Relaxed structures from a DFT study of Cl at the Σ11 (113)[1-10] symmetric tilt grain boundary in fcc Cu

They can include metastable forms and reference structures, such as a clean host or a free molecule. Learned potentials proposed many of the starting structures, and made any amorphous part.

A periodic cell (ClCu175), relaxed in r2SCAN with the first 24 atoms held:
176
Lattice="5.0567 -8.3857 0 5.0567 8.3857 0 0 0 24.0057" pbc="T T T"
Cu 5.689 -6.271 0
Cu 1.896 -2.078 0
Cu 4.424 -2.078 0
Cu 6.953 -2.078 0
Cu 3.16 2.115 0
Cu 5.689 2.115 0
Cu 8.217 2.115 0
Cu 4.424 6.308 0
Cu 3.16 -3.997 1.195
Cu 5.689 -3.997 1.195
Cu 1.896 0.196 1.195
Cu 4.425 0.196 1.195
Cu 6.953 0.196 1.195
Cu 9.481 0.196 1.195
Cu 3.16 4.389 1.195
Cu 5.689 4.389 1.195
Cu 3.16 -3.997 22.811
Cu 5.689 -3.997 22.811
Cu 1.896 0.196 22.811
Cu 4.425 0.196 22.811
Cu 6.953 0.196 22.811
Cu 9.481 0.196 22.811
Cu 3.16 4.389 22.811
Cu 5.689 4.389 22.811
Cu 4.427 -5.912 2.197
Cu 3.162 -1.719 2.198
Cu 5.69 -1.719 2.2
Cu 8.219 -1.718 2.2
Cu 1.899 2.473 2.199
Cu 4.427 2.473 2.198
Cu 6.956 2.473 2.195
Cu 5.69 6.666 2.199
Cu 4.428 -3.618 3.318
Cu 6.958 -3.616 3.319
Cu 0.636 0.576 3.322
Cu 3.166 0.575 3.322
Cu 5.693 0.574 3.321
Cu 8.222 0.575 3.322
Cu 4.431 4.768 3.319
Cu 6.958 4.768 3.32
Cu 5.698 -5.525 4.363
Cu 1.903 -1.332 4.363
Cu 4.432 -1.334 4.365
Cu 6.96 -1.334 4.367
Cu 3.168 2.861 4.363
Cu 5.698 2.858 4.359
Cu 8.225 2.858 4.361
Cu 4.433 7.053 4.364
Cu 3.173 -3.228 5.459
Cu 5.701 -3.23 5.457
Cu 1.908 0.963 5.461
Cu 4.434 0.961 5.461
Cu 6.963 0.961 5.461
Cu 9.495 0.962 5.461
Cu 3.174 5.156 5.456
Cu 5.701 5.157 5.458
Cu 4.43 -5.14 6.503
Cu 6.968 -5.135 6.519
Cu 0.648 -0.942 6.516
Cu 3.175 -0.942 6.517
Cu 5.704 -0.941 6.518
Cu 8.233 -0.939 6.516
Cu 4.448 3.243 6.501
Cu 6.967 3.249 6.512
Cu 5.704 -7.038 7.618
Cu 1.914 -2.846 7.609
Cu 4.441 -2.845 7.61
Cu 6.973 -2.839 7.608
Cu 3.177 1.346 7.619
Cu 5.707 1.348 7.617
Cu 8.23 1.35 7.616
Cu 4.446 5.539 7.609
Cu 5.675 -4.771 8.623
Cu 3.213 3.613 8.624
Cu 3.171 -4.756 8.657
Cu 1.915 -0.577 8.659
Cu 4.437 -0.553 8.66
Cu 6.971 -0.557 8.671
Cu 9.505 -0.554 8.66
Cu 5.714 3.626 8.655
Cu 4.444 -6.664 9.794
Cu 3.168 -2.463 9.79
Cu 5.653 -2.408 9.758
Cu 8.293 -2.415 9.759
Cu 1.914 1.683 9.78
Cu 4.441 1.718 9.796
Cu 6.971 1.725 9.791
Cu 5.72 5.919 9.789
Cu 4.354 -4.395 10.807
Cu 0.658 -0.207 10.809
Cu 3.171 -0.205 10.81
Cu 5.7 -0.178 10.813
Cu 8.243 -0.18 10.811
Cu 4.536 3.986 10.804
Cu 6.975 3.996 10.806
Cl 6.954 -4.173 10.925
Cu 5.665 -6.417 12.046
Cu 1.924 -2.131 12.01
Cu 4.427 -2.092 12.022
Cu 3.234 1.971 12.045
Cu 5.724 2.079 12.012
Cu 8.233 2.08 12.011
Cu 4.475 6.283 12.018
Cu 6.979 -1.965 12.068
Cu 4.427 -4.404 13.219
Cu 0.675 -0.223 13.224
Cu 3.176 -0.22 13.225
Cu 5.7 -0.184 13.218
Cu 8.266 -0.185 13.217
Cu 4.471 3.98 13.214
Cu 6.977 3.99 13.208
Cu 6.978 -4.437 13.251
Cu 4.451 -6.671 14.233
Cu 3.179 -2.485 14.226
Cu 5.706 -2.482 14.215
Cu 8.245 -2.482 14.213
Cu 1.922 1.699 14.231
Cu 4.451 1.714 14.233
Cu 6.979 1.718 14.221
Cu 5.714 5.901 14.225
Cu 5.706 -4.771 15.341
Cu 4.445 -0.577 15.35
Cu 6.976 -0.577 15.342
Cu 9.506 -0.576 15.35
Cu 3.189 3.616 15.34
Cu 3.174 -4.77 15.354
Cu 1.919 -0.583 15.359
Cu 5.718 3.617 15.353
Cu 5.709 -7.054 16.4
Cu 1.914 -2.86 16.396
Cu 4.442 -2.857 16.391
Cu 6.971 -2.857 16.386
Cu 3.178 1.333 16.399
Cu 5.709 1.335 16.39
Cu 8.237 1.335 16.39
Cu 4.442 5.529 16.39
Cu 4.441 -5.15 17.486
Cu 6.968 -5.148 17.485
Cu 0.646 -0.96 17.495
Cu 3.176 -0.959 17.495
Cu 5.705 -0.958 17.486
Cu 8.232 -0.959 17.486
Cu 4.438 3.237 17.485
Cu 6.968 3.232 17.497
Cu 3.172 -3.244 18.546
Cu 5.7 -3.242 18.542
Cu 4.438 0.949 18.544
Cu 6.965 0.949 18.541
Cu 9.491 0.949 18.544
Cu 1.908 0.95 18.548
Cu 3.17 5.144 18.542
Cu 5.699 5.141 18.545
Cu 5.696 -5.535 19.64
Cu 1.905 -1.343 19.645
Cu 4.435 -1.343 19.642
Cu 6.962 -1.342 19.639
Cu 5.695 2.85 19.641
Cu 8.227 2.85 19.642
Cu 3.17 2.851 19.639
Cu 4.433 7.042 19.642
Cu 4.429 -3.624 20.685
Cu 6.957 -3.624 20.682
Cu 0.636 0.568 20.685
Cu 3.166 0.568 20.685
Cu 5.695 0.569 20.684
Cu 8.221 0.569 20.684
Cu 4.429 4.761 20.685
Cu 6.957 4.761 20.685
Cu 4.427 -5.915 21.808
Cu 3.163 -1.722 21.809
Cu 5.692 -1.722 21.806
Cu 8.219 -1.722 21.806
Cu 1.898 2.472 21.805
Cu 4.426 2.471 21.808
Cu 6.955 2.472 21.804
Cu 5.691 6.664 21.809

A periodic cell (ClCu175), relaxed in r2SCAN with the first 24 atoms held:
176
Lattice="5.0567 -8.3857 0 5.0567 8.3857 0 0 0 24.0057" pbc="T T T"
Cu 5.689 -6.271 0
Cu 1.896 -2.078 0
Cu 4.424 -2.078 0
Cu 6.953 -2.078 0
Cu 3.16 2.115 0
Cu 5.689 2.115 0
Cu 8.217 2.115 0
Cu 4.424 6.308 0
Cu 3.16 -3.997 1.195
Cu 5.689 -3.997 1.195
Cu 1.896 0.196 1.195
Cu 4.425 0.196 1.195
Cu 6.953 0.196 1.195
Cu 9.481 0.196 1.195
Cu 3.16 4.389 1.195
Cu 5.689 4.389 1.195
Cu 3.16 -3.997 22.811
Cu 5.689 -3.997 22.811
Cu 1.896 0.196 22.811
Cu 4.425 0.196 22.811
Cu 6.953 0.196 22.811
Cu 9.481 0.196 22.811
Cu 3.16 4.389 22.811
Cu 5.689 4.389 22.811
Cu 4.427 -5.913 2.199
Cu 3.163 -1.72 2.196
Cu 5.692 -1.72 2.198
Cu 8.221 -1.72 2.197
Cu 1.9 2.472 2.199
Cu 4.428 2.473 2.197
Cu 6.956 2.472 2.197
Cu 5.692 6.665 2.2
Cu 4.43 -3.619 3.321
Cu 6.957 -3.619 3.321
Cu 0.637 0.572 3.32
Cu 3.166 0.572 3.32
Cu 5.694 0.572 3.317
Cu 8.222 0.572 3.319
Cu 4.428 4.764 3.32
Cu 6.958 4.764 3.319
Cu 5.698 -5.528 4.364
Cu 1.906 -1.337 4.362
Cu 4.433 -1.339 4.362
Cu 6.962 -1.339 4.362
Cu 3.169 2.856 4.363
Cu 5.697 2.855 4.361
Cu 8.226 2.856 4.362
Cu 4.433 7.049 4.363
Cu 3.172 -3.237 5.458
Cu 5.7 -3.236 5.465
Cu 1.907 0.958 5.457
Cu 4.438 0.956 5.455
Cu 6.963 0.957 5.456
Cu 9.493 0.959 5.457
Cu 5.699 5.148 5.457
Cu 3.172 5.15 5.46
Cu 4.441 -5.14 6.519
Cu 6.97 -5.139 6.518
Cu 0.647 -0.953 6.512
Cu 3.176 -0.951 6.511
Cu 5.703 -0.948 6.511
Cu 8.231 -0.95 6.513
Cu 4.442 3.244 6.512
Cu 6.969 3.244 6.513
Cu 5.707 -7.043 7.603
Cu 1.916 -2.853 7.607
Cu 4.443 -2.847 7.614
Cu 6.973 -2.846 7.614
Cu 3.19 1.337 7.593
Cu 5.706 1.345 7.613
Cu 8.223 1.341 7.596
Cu 4.444 5.533 7.607
Cu 3.177 -4.756 8.66
Cu 5.712 -4.758 8.675
Cu 1.921 -0.571 8.652
Cu 4.45 -0.571 8.659
Cu 6.966 -0.568 8.658
Cu 9.495 -0.568 8.652
Cu 3.19 3.628 8.658
Cu 5.712 3.621 8.659
Cu 4.404 -6.666 9.716
Cu 1.96 1.718 9.714
Cu 3.169 -2.458 9.777
Cu 5.712 -2.464 9.789
Cu 8.255 -2.455 9.777
Cu 4.451 1.716 9.784
Cu 6.968 1.719 9.787
Cu 5.713 5.886 9.774
Cu 4.413 -4.333 10.785
Cu 7.017 -4.335 10.782
Cu 0.651 -0.295 10.756
Cu 3.204 -0.211 10.797
Cu 5.709 -0.2 10.805
Cu 8.211 -0.206 10.799
Cu 4.456 3.992 10.801
Cu 6.973 3.995 10.803
Cl 5.71 -6.58 12.009
Cu 1.93 -2.127 12.003
Cu 4.455 -2.117 12.003
Cu 6.973 -2.118 12.001
Cu 3.26 2.093 12.001
Cu 5.716 2.073 12.002
Cu 8.17 2.096 12.003
Cu 4.441 6.256 12.004
Cu 4.403 -4.331 13.221
Cu 7.009 -4.336 13.219
Cu 3.211 -0.21 13.207
Cu 5.715 -0.2 13.2
Cu 8.219 -0.208 13.209
Cu 4.449 3.991 13.202
Cu 6.965 3.995 13.204
Cu 0.658 -0.298 13.253
Cu 3.166 -2.457 14.23
Cu 5.711 -2.465 14.216
Cu 8.254 -2.458 14.229
Cu 4.453 1.717 14.219
Cu 6.969 1.718 14.22
Cu 5.709 5.884 14.234
Cu 4.404 -6.667 14.293
Cu 1.961 1.716 14.29
Cu 3.172 -4.757 15.347
Cu 5.707 -4.757 15.33
Cu 4.453 -0.569 15.347
Cu 6.968 -0.569 15.346
Cu 3.185 3.629 15.345
Cu 5.706 3.621 15.347
Cu 1.924 -0.571 15.356
Cu 9.497 -0.571 15.355
Cu 5.708 -7.043 16.402
Cu 1.914 -2.854 16.4
Cu 4.441 -2.847 16.391
Cu 6.97 -2.846 16.391
Cu 3.191 1.339 16.411
Cu 5.706 1.345 16.391
Cu 8.223 1.339 16.411
Cu 4.441 5.532 16.401
Cu 4.438 -5.139 17.487
Cu 6.967 -5.14 17.487
Cu 0.646 -0.954 17.495
Cu 3.178 -0.95 17.496
Cu 8.23 -0.951 17.495
Cu 5.705 -0.948 17.495
Cu 4.438 3.243 17.493
Cu 6.966 3.243 17.493
Cu 3.172 -3.237 18.547
Cu 5.7 -3.235 18.539
Cu 1.906 0.959 18.549
Cu 4.438 0.956 18.549
Cu 6.962 0.956 18.548
Cu 9.493 0.958 18.548
Cu 3.17 5.148 18.546
Cu 5.699 5.147 18.55
Cu 5.695 -5.527 19.641
Cu 1.905 -1.337 19.644
Cu 4.433 -1.34 19.645
Cu 6.961 -1.339 19.645
Cu 3.168 2.855 19.643
Cu 5.696 2.854 19.645
Cu 8.224 2.856 19.644
Cu 4.431 7.048 19.644
Cu 4.431 -3.62 20.684
Cu 6.957 -3.62 20.684
Cu 0.636 0.573 20.685
Cu 3.166 0.571 20.687
Cu 5.694 0.571 20.687
Cu 8.22 0.572 20.686
Cu 4.429 4.764 20.687
Cu 6.958 4.764 20.686
Cu 4.426 -5.913 21.806
Cu 3.162 -1.721 21.809
Cu 5.691 -1.721 21.81
Cu 8.219 -1.72 21.809
Cu 1.897 2.472 21.806
Cu 4.426 2.472 21.809
Cu 6.955 2.472 21.808
Cu 5.69 6.665 21.806

A periodic cell (ClCu175), relaxed in r2SCAN with the first 24 atoms held:
176
Lattice="5.0567 -8.3857 0 5.0567 8.3857 0 0 0 24.0057" pbc="T T T"
Cu 5.689 -6.271 0
Cu 1.896 -2.078 0
Cu 4.424 -2.078 0
Cu 6.953 -2.078 0
Cu 3.16 2.115 0
Cu 5.689 2.115 0
Cu 8.217 2.115 0
Cu 4.424 6.308 0
Cu 3.16 -3.997 1.195
Cu 5.689 -3.997 1.195
Cu 1.896 0.196 1.195
Cu 4.425 0.196 1.195
Cu 6.953 0.196 1.195
Cu 9.481 0.196 1.195
Cu 3.16 4.389 1.195
Cu 5.689 4.389 1.195
Cu 3.16 -3.997 22.811
Cu 5.689 -3.997 22.811
Cu 1.896 0.196 22.811
Cu 4.425 0.196 22.811
Cu 6.953 0.196 22.811
Cu 9.481 0.196 22.811
Cu 3.16 4.389 22.811
Cu 5.689 4.389 22.811
Cu 4.427 -5.912 2.196
Cu 3.162 -1.719 2.198
Cu 5.69 -1.721 2.196
Cu 8.22 -1.721 2.197
Cu 1.899 2.475 2.197
Cu 4.428 2.474 2.197
Cu 6.955 2.474 2.198
Cu 5.691 6.667 2.198
Cu 4.43 -3.618 3.319
Cu 6.957 -3.62 3.321
Cu 0.637 0.577 3.319
Cu 3.164 0.577 3.319
Cu 5.696 0.574 3.315
Cu 8.219 0.574 3.316
Cu 4.429 4.768 3.319
Cu 6.957 4.766 3.319
Cu 5.698 -5.525 4.364
Cu 1.905 -1.334 4.361
Cu 4.432 -1.335 4.359
Cu 6.96 -1.336 4.356
Cu 3.17 2.862 4.363
Cu 5.697 2.859 4.362
Cu 8.227 2.86 4.362
Cu 4.433 7.051 4.361
Cu 4.446 0.954 5.441
Cu 9.481 0.956 5.443
Cu 3.173 -3.233 5.455
Cu 5.702 -3.232 5.46
Cu 1.907 0.965 5.456
Cu 6.964 0.96 5.46
Cu 3.17 5.154 5.459
Cu 5.7 5.152 5.455
Cu 4.439 -5.139 6.516
Cu 6.969 -5.138 6.529
Cu 5.707 -0.95 6.512
Cu 0.644 -0.942 6.509
Cu 3.175 -0.945 6.509
Cu 8.224 -0.948 6.511
Cu 4.442 3.246 6.515
Cu 6.968 3.242 6.513
Cu 5.682 -7.041 7.574
Cu 1.914 -2.873 7.6
Cu 4.433 -2.836 7.604
Cu 6.969 -2.841 7.623
Cu 3.198 1.342 7.571
Cu 5.706 1.343 7.61
Cu 8.229 1.346 7.612
Cu 4.449 5.552 7.604
Cu 5.68 -4.716 8.649
Cu 1.912 -0.625 8.625
Cu 3.205 3.668 8.645
Cu 3.176 -4.76 8.668
Cu 4.448 -0.573 8.655
Cu 6.969 -0.567 8.664
Cu 9.49 -0.567 8.655
Cu 5.709 3.624 8.667
Cu 4.371 -6.661 9.783
Cu 3.173 -2.493 9.781
Cu 5.699 -2.462 9.796
Cu 8.245 -2.461 9.794
Cu 4.512 1.722 9.779
Cu 6.97 1.722 9.795
Cu 5.715 5.893 9.783
Cl 1.919 1.61 10.193
Cu 4.432 -4.382 10.819
Cu 6.974 -4.297 10.831
Cu 0.561 -0.305 10.835
Cu 3.258 -0.308 10.833
Cu 5.724 -0.201 10.812
Cu 8.213 -0.199 10.812
Cu 4.459 3.998 10.817
Cu 6.974 3.988 10.817
Cu 1.919 -2.135 12.02
Cu 4.452 -2.132 12.03
Cu 6.975 -2.098 12.026
Cu 5.726 2.073 12.014
Cu 8.224 2.076 12.016
Cu 4.442 6.249 12.03
Cu 5.633 -6.265 12.139
Cu 3.258 2.118 12.136
Cu 4.433 -4.375 13.22
Cu 6.974 -4.378 13.227
Cu 0.664 -0.205 13.232
Cu 3.185 -0.205 13.232
Cu 5.714 -0.196 13.208
Cu 8.251 -0.194 13.206
Cu 4.461 4.008 13.218
Cu 6.975 3.997 13.214
Cu 4.436 -6.67 14.25
Cu 3.181 -2.476 14.233
Cu 5.709 -2.467 14.23
Cu 8.242 -2.466 14.23
Cu 4.461 1.715 14.248
Cu 6.977 1.721 14.226
Cu 5.713 5.91 14.234
Cu 1.92 1.715 14.254
Cu 6.976 -0.564 15.342
Cu 3.177 -4.764 15.353
Cu 5.706 -4.761 15.352
Cu 1.918 -0.575 15.359
Cu 4.452 -0.57 15.356
Cu 9.499 -0.571 15.356
Cu 3.183 3.625 15.352
Cu 5.71 3.623 15.352
Cu 5.706 -7.047 16.406
Cu 1.913 -2.854 16.399
Cu 4.44 -2.853 16.397
Cu 6.97 -2.85 16.388
Cu 3.178 1.339 16.406
Cu 5.708 1.341 16.399
Cu 8.233 1.34 16.398
Cu 4.443 5.534 16.396
Cu 4.437 -5.146 17.493
Cu 6.966 -5.144 17.49
Cu 0.645 -0.954 17.495
Cu 3.177 -0.953 17.495
Cu 5.707 -0.954 17.492
Cu 8.229 -0.954 17.493
Cu 4.438 3.241 17.492
Cu 6.966 3.241 17.495
Cu 3.172 -3.239 18.548
Cu 5.701 -3.238 18.544
Cu 4.437 0.953 18.55
Cu 6.964 0.954 18.545
Cu 9.49 0.953 18.55
Cu 3.17 5.147 18.544
Cu 5.699 5.146 18.548
Cu 1.907 0.954 18.55
Cu 5.696 -5.532 19.642
Cu 1.903 -1.341 19.643
Cu 4.434 -1.34 19.644
Cu 6.961 -1.34 19.647
Cu 3.168 2.853 19.642
Cu 5.696 2.853 19.644
Cu 8.225 2.853 19.644
Cu 4.43 7.046 19.645
Cu 4.43 -3.621 20.685
Cu 6.957 -3.623 20.685
Cu 0.635 0.571 20.687
Cu 3.164 0.57 20.687
Cu 5.694 0.572 20.686
Cu 8.22 0.571 20.686
Cu 4.428 4.764 20.685
Cu 6.958 4.763 20.686
Cu 4.426 -5.913 21.807
Cu 3.161 -1.721 21.807
Cu 5.69 -1.721 21.809
Cu 8.219 -1.722 21.809
Cu 1.897 2.472 21.807
Cu 4.426 2.472 21.808
Cu 6.954 2.472 21.808
Cu 5.691 6.665 21.807

A periodic cell (ClCu175), relaxed in r2SCAN with the first 24 atoms held:
176
Lattice="5.0567 -8.3857 0 5.0567 8.3857 0 0 0 24.0057" pbc="T T T"
Cu 5.689 -6.271 0
Cu 1.896 -2.078 0
Cu 4.424 -2.078 0
Cu 6.953 -2.078 0
Cu 3.16 2.115 0
Cu 5.689 2.115 0
Cu 8.217 2.115 0
Cu 4.424 6.308 0
Cu 3.16 -3.997 1.195
Cu 5.689 -3.997 1.195
Cu 1.896 0.196 1.195
Cu 4.425 0.196 1.195
Cu 6.953 0.196 1.195
Cu 9.481 0.196 1.195
Cu 3.16 4.389 1.195
Cu 5.689 4.389 1.195
Cu 3.16 -3.997 22.811
Cu 5.689 -3.997 22.811
Cu 1.896 0.196 22.811
Cu 4.425 0.196 22.811
Cu 6.953 0.196 22.811
Cu 9.481 0.196 22.811
Cu 3.16 4.389 22.811
Cu 5.689 4.389 22.811
Cu 4.426 -5.911 2.195
Cu 3.163 -1.718 2.196
Cu 5.692 -1.718 2.198
Cu 8.22 -1.718 2.202
Cu 1.9 2.476 2.195
Cu 4.427 2.476 2.194
Cu 6.958 2.474 2.193
Cu 5.692 6.669 2.198
Cu 4.43 -3.612 3.319
Cu 6.958 -3.613 3.32
Cu 0.638 0.577 3.319
Cu 3.166 0.576 3.317
Cu 5.694 0.576 3.318
Cu 8.222 0.578 3.319
Cu 4.434 4.774 3.318
Cu 6.96 4.773 3.318
Cu 5.686 -5.527 4.345
Cu 5.71 2.856 4.343
Cu 1.907 -1.33 4.362
Cu 4.434 -1.33 4.362
Cu 6.962 -1.326 4.366
Cu 3.17 2.862 4.355
Cu 8.226 2.864 4.363
Cu 4.436 7.061 4.364
Cu 3.173 -3.231 5.46
Cu 5.697 -3.224 5.46
Cu 1.904 0.962 5.458
Cu 4.437 0.96 5.458
Cu 6.967 0.963 5.464
Cu 9.487 0.966 5.463
Cu 3.175 5.166 5.456
Cu 5.707 5.161 5.459
Cu 4.431 -5.138 6.521
Cu 6.923 -5.144 6.456
Cu 3.175 -0.963 6.519
Cu 0.654 -0.929 6.518
Cu 5.694 -0.932 6.518
Cu 8.231 -0.934 6.528
Cu 4.483 3.239 6.454
Cu 6.974 3.245 6.518
Cu 5.689 -7.048 7.628
Cu 1.918 -2.847 7.626
Cu 4.434 -2.845 7.627
Cu 6.933 -2.788 7.601
Cu 3.173 1.273 7.591
Cu 5.715 1.332 7.627
Cu 8.231 1.344 7.63
Cu 4.477 5.596 7.598
Cu 3.177 -4.764 8.68
Cu 5.631 -4.761 8.682
Cu 1.909 -0.575 8.686
Cu 4.441 -0.574 8.685
Cu 6.97 -0.567 8.691
Cu 9.493 -0.565 8.69
Cl 3.172 3.563 8.687
Cu 5.778 3.623 8.677
Cu 4.436 -6.67 9.816
Cu 3.18 -2.479 9.811
Cu 5.699 -2.472 9.814
Cu 6.975 1.714 9.814
Cu 5.717 5.908 9.813
Cu 8.237 -2.405 9.86
Cu 1.867 1.653 9.865
Cu 4.487 1.652 9.861
Cu 4.429 -4.398 10.829
Cu 0.631 -0.227 10.839
Cu 3.174 -0.22 10.831
Cu 5.715 -0.224 10.839
Cu 8.229 -0.173 10.843
Cu 6.981 3.985 10.826
Cu 6.92 -4.379 10.891
Cu 4.489 4.002 10.885
Cu 5.71 -6.321 12.037
Cu 1.924 -2.13 12.027
Cu 4.447 -2.128 12.027
Cu 6.977 -2.123 12.033
Cu 3.183 2.068 12.035
Cu 5.715 2.063 12.035
Cu 8.241 2.074 12.031
Cu 4.45 6.259 12.032
Cu 4.451 -4.398 13.222
Cu 6.989 -4.404 13.244
Cu 0.662 -0.212 13.225
Cu 3.191 -0.209 13.222
Cu 5.721 -0.212 13.224
Cu 8.249 -0.203 13.226
Cu 4.446 3.982 13.241
Cu 6.981 3.988 13.219
Cu 4.453 -6.673 14.228
Cu 3.184 -2.483 14.231
Cu 5.712 -2.485 14.231
Cu 8.242 -2.475 14.237
Cu 1.922 1.704 14.237
Cu 4.452 1.704 14.235
Cu 6.977 1.713 14.228
Cu 5.714 5.901 14.23
Cu 3.183 -4.773 15.352
Cu 5.709 -4.774 15.352
Cu 1.92 -0.582 15.353
Cu 4.448 -0.582 15.352
Cu 6.976 -0.578 15.353
Cu 9.506 -0.578 15.353
Cu 3.183 3.609 15.359
Cu 5.713 3.613 15.351
Cu 5.707 -7.055 16.399
Cu 1.915 -2.861 16.396
Cu 4.442 -2.862 16.396
Cu 6.971 -2.861 16.395
Cu 3.18 1.329 16.4
Cu 5.708 1.331 16.398
Cu 8.236 1.333 16.39
Cu 4.443 5.525 16.396
Cu 4.441 -5.155 17.491
Cu 6.968 -5.153 17.494
Cu 0.649 -0.961 17.493
Cu 3.177 -0.96 17.495
Cu 5.705 -0.961 17.492
Cu 8.233 -0.961 17.493
Cu 4.441 3.233 17.494
Cu 6.968 3.232 17.491
Cu 3.173 -3.245 18.547
Cu 5.7 -3.246 18.546
Cu 1.907 0.947 18.548
Cu 4.438 0.947 18.549
Cu 6.967 0.948 18.544
Cu 9.491 0.948 18.545
Cu 3.172 5.141 18.546
Cu 5.701 5.141 18.547
Cu 5.697 -5.537 19.644
Cu 1.906 -1.344 19.645
Cu 4.434 -1.344 19.644
Cu 6.962 -1.344 19.642
Cu 3.169 2.849 19.645
Cu 5.698 2.85 19.645
Cu 8.226 2.85 19.641
Cu 4.434 7.041 19.644
Cu 4.43 -3.625 20.686
Cu 6.958 -3.625 20.685
Cu 0.636 0.567 20.685
Cu 3.166 0.566 20.686
Cu 5.696 0.568 20.685
Cu 8.223 0.568 20.685
Cu 4.429 4.76 20.686
Cu 6.958 4.761 20.686
Cu 4.426 -5.915 21.808
Cu 3.164 -1.723 21.809
Cu 5.692 -1.722 21.808
Cu 8.22 -1.722 21.808
Cu 1.899 2.47 21.808
Cu 4.427 2.47 21.809
Cu 6.956 2.471 21.808
Cu 5.692 6.664 21.808
